Relaxed point defects in OsW7Zr24N48 (Cm)

Each is one defect in a periodic cell, named by the atoms that it adds and removes. Nearby atoms may have rearranged, and its site needn't be the most stable one. Unless it was free, the lattice is the bulk crystal's, which may come from another functional.

One N vacancy (N47OsW7Zr24, net moment 1 μB), relaxed in r2SCAN:
79
Lattice="-0.0083 0 10.9187 -5.3283 -8.5921 10.9181 5.3283 -8.5921 -10.9181" pbc="T T T"
Zr 5.285 -8.605 -9.886
N 3.84 -8.564 -5.933
Zr 2.96 -10.248 -4.429
Zr 2.962 -6.903 -4.398
N 3.889 -8.589 -3.137
N 1.362 -9.998 -2.522
N 1.314 -7.191 -2.473
N 1.202 -12.889 -2.312
N 1.198 -4.312 -2.297
Zr 2.678 -8.598 -1.059
N 4.134 -9.984 -0.203
N 4.138 -7.198 -0.224
N 1.502 -10.033 0.172
N 1.493 -7.24 0.193
N 1.1 -12.894 0.487
N 1.143 -4.343 0.48
Zr 2.944 -11.283 1.027
Zr 2.925 -5.983 1.02
Zr 0.108 -8.711 1.05
W 0.4 -12.868 2.208
W 0.396 -4.342 2.2
N 3.984 -10.012 2.503
N 3.979 -7.201 2.493
N 1.323 -11.457 2.926
N 1.306 -2.918 2.944
N 1.29 -14.265 3.026
N 1.289 -5.74 2.952
N 1.19 -8.562 3.123
W 3.085 -8.596 3.259
Zr 0.261 -10.218 4.413
Zr 0.308 -1.673 4.406
Zr 0.278 -15.507 4.472
Zr 2.648 -12.872 4.453
Zr 0.284 -6.918 4.519
N -1.423 -8.449 4.957
N -1.198 -11.465 5.227
N -1.182 -2.868 5.225
N -1.189 -14.245 5.258
N -1.177 -5.618 5.28
N 1.481 -14.261 5.712
N 1.462 -11.469 5.657
N 1.483 -5.67 5.708
N 1.476 -2.902 5.677
N 1.185 -8.57 5.934
Zr -0.011 -12.859 6.502
Zr -2.371 -10.24 6.495
Zr -2.355 -6.908 6.504
Zr 0.003 -4.256 6.515
W 0.434 -8.591 7.661
N -1.447 -8.594 7.799
N -1.31 -2.908 7.923
N -1.315 -14.294 7.982
N -1.33 -11.493 7.957
N -1.315 -5.731 8.048
N -3.972 -9.991 8.414
N -3.954 -7.199 8.446
W -2.249 -12.895 8.721
W -2.229 -4.287 8.728
Zr 0.266 -11.235 9.837
Zr 0.299 -14.555 9.887
Zr -2.664 -8.593 9.938
Zr 0.199 -5.981 9.946
Zr 0.26 -2.629 9.859
N -1.537 -12.885 10.448
N -1.461 -4.185 10.404
N -1.184 -10.007 10.702
N -1.183 -7.227 11.02
N -3.85 -9.987 11.132
N -3.88 -7.217 11.148
Zr -2.391 -11.21 11.965
Zr -2.505 -6.314 12.372
N -1.506 -4.449 13.236
N -1.494 -12.862 13.251
N -1.297 -9.882 13.39
N -4.166 -8.509 14.031
Os -2.321 -8.609 14.174
Zr -2.678 -12.868 15.347
N -4.129 -8.58 16.857
W -4.877 -8.583 18.587
